Relaxed structures: Cmcm SnSe(111) on P-3m1 Pr2O3(01-11)

3 cells of SnSe(111) on 4 of Pr2O3(01-11), with [11-2] along [1-213]; the film is strained by +3.4% and −4.9% in the plane and +1.3% along its normal. The learned potential PET-MAD placed the film on the substrate, for up to three pairs of terminations. DFT then relaxed up to 6 Å on each side of the interface, with the rest of the substrate held and the rest of the film rigid, and the same atoms of each slab alone.

The interface (84 O, 56 Pr, 48 Se and 48 Sn atoms), relaxed in r2SCAN+rVV10:
236
Lattice="-1.9409 6.9046 0 -13.5862 -6.9046 0 0 0 56" pbc="T T F"
O -11.646 -0.989 6.546
O -7.764 -0.989 6.546
O -3.882 -0.989 6.546
O -1.941 5.916 6.546
Pr -13.589 -2.139 7.16
Pr -9.707 -2.139 7.16
Pr -5.826 -2.139 7.16
Pr -3.885 4.766 7.16
O -11.644 -4.103 7.572
O -9.703 2.801 7.572
O -5.821 2.801 7.572
O -1.939 2.801 7.572
Pr -13.587 -5.872 7.7
Pr -11.646 1.032 7.7
Pr -7.765 1.032 7.7
Pr -3.883 1.032 7.7
O -13.585 -0.076 8.378
O -9.703 -0.076 8.378
O -5.822 -0.076 8.378
O -1.94 -0.076 8.378
O -13.586 -2.621 9.441
O -9.704 -2.621 9.441
O -5.822 -2.621 9.441
O -3.881 4.283 9.441
Pr -11.646 -3.788 10.094
Pr -7.765 -3.788 10.094
Pr -5.824 3.117 10.094
Pr -1.942 3.117 10.094
O -13.587 -5.624 10.291
O -11.646 1.281 10.291
O -7.764 1.281 10.291
O -3.882 1.281 10.291
Pr -13.586 -0.542 10.66
Pr -9.704 -0.542 10.66
Pr -5.822 -0.542 10.66
Pr -1.94 -0.542 10.66
O -11.644 -1.675 11.319
O -7.762 -1.675 11.319
O -3.88 -1.675 11.319
O -1.939 5.23 11.319
O -11.645 -4.305 12.446
O -9.704 2.6 12.446
O -5.823 2.6 12.446
O -1.941 2.6 12.446
Pr -13.586 -5.418 13.108
Pr -11.645 1.487 13.108
Pr -7.764 1.487 13.108
Pr -3.882 1.487 13.108
O -13.586 -0.358 13.363
O -9.704 -0.358 13.363
O -5.823 -0.358 13.363
O -1.941 -0.358 13.363
Pr -11.645 -2.202 13.618
Pr -7.764 -2.202 13.618
Pr -5.823 4.702 13.618
Pr -1.941 4.702 13.618
O -13.586 -3.315 14.28
O -9.705 -3.315 14.28
O -7.764 3.59 14.28
O -3.882 3.59 14.28
O -13.586 -5.942 15.382
O -11.645 0.963 15.382
O -7.764 0.963 15.382
O -3.882 0.963 15.382
Pr -13.586 -0.15 16.045
Pr -9.704 -0.15 16.045
Pr -5.823 -0.15 16.045
Pr -1.941 -0.15 16.045
O -11.645 -1.994 16.299
O -7.764 -1.994 16.299
O -5.823 4.91 16.299
O -1.941 4.91 16.299
Pr -13.586 -3.839 16.554
Pr -9.704 -3.839 16.554
Pr -7.764 3.066 16.554
Pr -3.882 3.066 16.554
O -11.645 -4.952 17.217
O -9.704 1.953 17.217
O -5.823 1.953 17.217
O -1.941 1.953 17.217
O -13.586 -0.674 18.318
O -9.704 -0.674 18.318
O -5.823 -0.674 18.318
O -1.941 -0.674 18.318
Pr -11.645 -1.787 18.981
Pr -7.764 -1.787 18.981
Pr -3.882 -1.786 18.981
Pr -1.941 5.118 18.981
O -13.586 -3.631 19.236
O -9.705 -3.631 19.236
O -7.764 3.274 19.236
O -3.882 3.274 19.236
Pr -11.645 -5.476 19.491
Pr -9.705 1.429 19.491
Pr -5.823 1.429 19.491
Pr -1.941 1.429 19.491
O -13.586 -6.588 20.153
O -11.645 0.316 20.153
O -7.764 0.316 20.153
O -3.882 0.316 20.153
O -7.742 -2.371 21.244
O -5.83 4.555 21.231
O -11.663 -2.339 21.269
O -1.919 4.554 21.262
Pr -9.694 -3.462 21.906
Pr -7.725 3.425 21.934
Pr -3.901 3.466 21.948
Pr -13.592 -3.426 22.007
O -5.78 1.603 22.183
O -11.706 -5.298 22.27
O -9.664 1.602 22.291
Pr -7.716 -0.236 22.437
Pr -3.915 -0.203 22.436
O -1.937 1.706 22.366
Pr -11.626 -0.253 22.456
Pr -1.952 6.667 22.453
O -3.912 5.552 23.022
O -9.676 -1.397 23.056
O -5.807 -1.405 23.084
O -13.578 -1.322 23.238
O -9.742 -4.063 24.14
O -7.608 2.91 24.22
O -13.514 -3.861 24.328
O -3.953 3.094 24.293
Pr -11.674 -5.199 24.808
O -0.245 0.211 24.836
Pr -9.641 1.791 24.818
O -7.728 0.001 24.936
O -3.83 0.187 24.866
Pr -1.966 1.942 24.888
O -11.571 -0.085 24.981
Pr -5.745 1.9 25.082
Pr -9.611 -1.911 25.291
Pr -5.911 -1.827 25.324
Pr -3.924 5.276 25.312
Pr -13.324 -1.861 25.505
O -7.733 -3.064 25.745
O -1.903 4.17 26.109
O -11.443 -3.231 26.185
O -5.891 4.11 26.229
Sn -10.375 -4.138 27.909
Se -13.925 0.395 27.999
Se -4.105 2.424 28.204
Sn -2.081 4.515 28.205
Se -2.112 -0.542 28.26
Sn -5.988 4.369 28.348
Se -8.365 -1.775 28.404
Sn -6.34 0.154 28.36
Se -8.224 1.981 28.588
Sn -13.935 -4.914 29.099
Se -12.173 -2.723 29.149
Sn -10.155 0.087 29.278
Sn -7.575 -2.603 30.943
Sn -3.593 2.01 30.927
Sn -13.318 -0.263 30.961
Se -5.645 -0.038 31.007
Se -9.54 -4.609 31.236
Se -1.708 4.565 31.306
Se -13.354 -5.47 31.735
Se -9.46 -0.797 31.834
Se -5.477 3.746 31.753
Sn -11.48 -2.83 31.966
Sn -1.751 -0.641 32.044
Sn -7.456 1.849 31.985
Sn -14.599 -2.903 33.917
Sn -4.894 -0.602 33.917
Sn -10.717 1.7 33.917
Se -6.892 -2.684 34.153
Se -12.714 -0.383 34.153
Se -3.01 1.919 34.153
Se -10.735 -3.507 34.72
Se -6.853 1.096 34.72
Se -2.971 5.699 34.72
Sn -12.719 -5.559 34.918
Sn -8.837 -0.955 34.918
Sn -4.955 3.648 34.918
Sn -12.051 -1.011 36.86
Sn -2.347 1.29 36.86
Sn -8.17 3.592 36.86
Se -14.049 -3.094 37.096
Se -4.344 -0.792 37.096
Se -10.167 1.509 37.096
Se -8.188 -1.615 37.663
Se -14.01 0.687 37.663
Se -4.306 2.988 37.663
Sn -10.171 -3.667 37.861
Sn -6.29 0.937 37.861
Sn -2.408 5.54 37.861
Sn -13.386 -3.722 39.803
Sn -3.681 -1.421 39.803
Sn -9.504 0.881 39.803
Se -11.502 -1.202 40.039
Se -1.797 1.1 40.039
Se -7.62 3.401 40.039
Se -9.522 -4.326 40.606
Se -5.64 0.277 40.606
Se -1.759 4.88 40.606
Sn -7.624 -1.774 40.804
Sn -13.447 0.527 40.804
Sn -3.742 2.828 40.804
Sn -10.839 -1.831 42.746
Sn -1.134 0.471 42.746
Sn -6.957 2.773 42.746
Se -12.836 -3.913 42.982
Se -8.954 0.69 42.982
Se -5.072 5.293 42.982
Se -6.975 -2.434 43.549
Se -12.798 -0.132 43.549
Se -3.093 2.169 43.549
Sn -8.959 -4.486 43.747
Sn -14.781 -2.184 43.747
Sn -5.077 0.117 43.747
Sn -12.116 -4.618 45.846
Sn -8.234 -0.015 45.846
Sn -4.352 4.588 45.846
Se -10.248 -2 45.955
Se -0.544 0.301 45.955
Se -6.366 2.603 45.955
Se -14.057 -2.786 46.584
Se -4.352 -0.484 46.584
Se -10.175 1.818 46.584
Sn -6.351 -2.569 46.778
Sn -12.174 -0.268 46.778
Sn -2.47 2.034 46.778
Sn -9.767 -2.697 48.592
Sn -5.886 1.906 48.592
Sn -2.004 6.509 48.592
Se -11.623 -4.732 48.736
Se -7.742 -0.129 48.736
Se -3.86 4.474 48.736
Sn -13.564 -2.991 49.36
Se -11.595 -0.894 49.389
Sn -3.859 -0.69 49.36
Se -1.89 1.408 49.389
Sn -9.682 1.612 49.36
Se -7.713 3.709 49.389

The strained slab of Cmcm SnSe(111) alone (48 Se and 48 Sn atoms), relaxed in r2SCAN+rVV10:
96
Lattice="-1.9409 6.9046 0 -13.5862 -6.9046 0 0 0 34.56" pbc="T T F"
Se -8.102 -1.943 6.727
Se -13.926 0.358 6.729
Se -4.219 2.658 6.727
Sn -9.781 -4.18 6.771
Sn -5.897 0.423 6.77
Sn -2.019 5.027 6.771
Se -8.048 1.886 7.35
Se -11.932 -2.716 7.351
Se -2.228 -0.413 7.35
Sn -13.796 -4.728 7.536
Sn -9.913 -0.126 7.536
Sn -6.03 4.477 7.536
Sn -7.329 -2.401 9.337
Sn -13.151 -0.099 9.339
Sn -3.448 2.204 9.339
Se -9.474 -4.647 9.547
Se -5.594 -0.044 9.546
Se -1.712 4.561 9.547
Se -13.287 -5.436 10.181
Se -9.405 -0.833 10.181
Se -5.524 3.771 10.182
Sn -11.424 -2.801 10.286
Sn -1.721 -0.498 10.286
Sn -7.542 1.803 10.287
Sn -14.512 -2.856 12.35
Sn -4.807 -0.554 12.35
Sn -10.63 1.747 12.35
Se -6.804 -2.636 12.586
Se -12.627 -0.335 12.586
Se -2.923 1.966 12.586
Se -10.648 -3.459 13.153
Se -6.766 1.144 13.153
Se -2.884 5.747 13.153
Sn -12.631 -5.511 13.351
Sn -8.75 -0.908 13.351
Sn -4.868 3.695 13.351
Sn -11.964 -0.964 15.293
Sn -2.26 1.338 15.293
Sn -8.082 3.639 15.293
Se -13.962 -3.046 15.529
Se -4.257 -0.745 15.529
Se -10.08 1.557 15.529
Se -8.1 -1.567 16.096
Se -13.923 0.734 16.096
Se -4.219 3.036 16.096
Sn -10.084 -3.619 16.294
Sn -6.202 0.984 16.294
Sn -2.321 5.587 16.294
Sn -13.299 -3.675 18.236
Sn -3.594 -1.373 18.236
Sn -9.417 0.928 18.236
Se -11.414 -1.154 18.472
Se -1.71 1.147 18.472
Se -7.533 3.449 18.472
Se -9.435 -4.278 19.039
Se -5.553 0.325 19.039
Se -1.671 4.928 19.039
Sn -7.537 -1.727 19.237
Sn -13.36 0.575 19.237
Sn -3.655 2.876 19.237
Sn -10.751 -1.783 21.179
Sn -1.047 0.519 21.179
Sn -6.87 2.82 21.179
Se -12.749 -3.865 21.415
Se -8.867 0.738 21.415
Se -4.985 5.341 21.415
Se -6.888 -2.386 21.982
Se -12.71 -0.085 21.982
Se -3.006 2.217 21.982
Sn -8.871 -4.438 22.18
Sn -14.694 -2.136 22.18
Sn -4.99 0.165 22.18
Sn -12.029 -4.571 24.279
Sn -8.147 0.032 24.279
Sn -4.265 4.636 24.279
Se -10.161 -1.952 24.387
Se -0.457 0.349 24.387
Se -6.279 2.651 24.387
Se -13.969 -2.738 25.017
Se -4.265 -0.436 25.017
Se -10.088 1.865 25.017
Sn -6.264 -2.522 25.211
Sn -12.087 -0.22 25.211
Sn -2.382 2.082 25.211
Sn -9.68 -2.649 27.025
Sn -5.798 1.954 27.025
Sn -1.916 6.557 27.025
Se -11.536 -4.685 27.169
Se -7.654 -0.082 27.169
Se -3.773 4.521 27.169
Sn -13.477 -2.944 27.793
Se -11.508 -0.846 27.822
Sn -3.772 -0.642 27.793
Se -1.803 1.455 27.822
Sn -9.595 1.659 27.793
Se -7.626 3.757 27.822
